Relaxed structures: CaMg2Al2N4

In CaMg2Al2N4, every Al atom was replaced by Ga or In. Each began in the structure of CaMg2Al2N4, and the atoms and the lattice relaxed within its symmetry.

CaMg2Ga2N4 (Cm), relaxed in r2SCAN:
{"group": "Cm", "cell": {"a": 11.35, "b": 3.291, "c": 8.157, "beta": 132.47}, "sites": [["Ca", "2a", 0, 0, 0.0029], ["Ga", "2a", 0.0873, 0.5, 0.3856], ["Ga", "2a", 0.1475, 0, 0.7854], ["Mg", "2a", 0.2952, 0.5, 0.1493], ["Mg", "2a", 0.3301, 0, 0.5147], ["N", "2a", 0.0613, 0.5, 0.812], ["N", "2a", 0.1516, 0, 0.5555], ["N", "2a", 0.2192, 0.5, 0.3118], ["N", "2a", 0.3728, 0, 0.0891]]}

CaMg2Ga2N4 (Cm), relaxed in PBEsol:
{"group": "Cm", "cell": {"a": 11.304, "b": 3.285, "c": 8.142, "beta": 132.13}, "sites": [["Ca", "2a", 0.4963, 0.5, 0.9932], ["Ga", "2a", 0.3531, 0.5, 0.2146], ["Ga", "2a", 0.4144, 0, 0.6163], ["Mg", "2a", 0.1688, 0.5, 0.4834], ["Mg", "2a", 0.2028, 0, 0.8495], ["N", "2a", 0.127, 0.5, 0.9153], ["N", "2a", 0.2804, 0, 0.6877], ["N", "2a", 0.3536, 0.5, 0.4491], ["N", "2a", 0.4387, 0, 0.1846]]}

CaMg2In2N4 (Cm), relaxed in PBEsol:
{"group": "Cm", "cell": {"a": 11.583, "b": 3.485, "c": 8.41, "beta": 130.64}, "sites": [["Ca", "2a", 0.4203, 0.5, 0.9053], ["In", "2a", 0.0948, 0.5, 0.3723], ["In", "2a", 0.1216, 0, 0.7663], ["Mg", "2a", 0.2853, 0.5, 0.1428], ["Mg", "2a", 0.346, 0, 0.5301], ["N", "2a", 0.0528, 0.5, 0.8436], ["N", "2a", 0.1871, 0, 0.5853], ["N", "2a", 0.288, 0.5, 0.3827], ["N", "2a", 0.369, 0, 0.078]]}

CaMg2Ga2N4 (Cm), held on the lattice of CaMg2Al2N4, relaxed in r2SCAN:
{"group": "Cm", "cell": {"a": 11.283, "b": 3.265, "c": 8.025, "beta": 133.31}, "sites": [["Ca", "2a", 0.492, 0.5, 0.992], ["Ga", "2a", 0.0903, 0.5, 0.3898], ["Ga", "2a", 0.1463, 0, 0.7855], ["Mg", "2a", 0.2961, 0.5, 0.1521], ["Mg", "2a", 0.3286, 0, 0.5104], ["N", "2a", 0.0604, 0.5, 0.8101], ["N", "2a", 0.1614, 0, 0.5656], ["N", "2a", 0.2167, 0.5, 0.3079], ["N", "2a", 0.3731, 0, 0.093]]}

CaMg2Ga2N4 (Cm), held on the lattice of CaMg2Al2N4, relaxed in PBEsol:
{"group": "Cm", "cell": {"a": 11.256, "b": 3.263, "c": 8.017, "beta": 133.02}, "sites": [["Ca", "2a", 0.4968, 0.5, 0.9971], ["Ga", "2a", 0.0882, 0.5, 0.3873], ["Ga", "2a", 0.1454, 0, 0.7852], ["Mg", "2a", 0.2987, 0.5, 0.1538], ["Mg", "2a", 0.3297, 0, 0.513], ["N", "2a", 0.0606, 0.5, 0.8141], ["N", "2a", 0.155, 0, 0.5594], ["N", "2a", 0.2176, 0.5, 0.3089], ["N", "2a", 0.3731, 0, 0.0874]]}
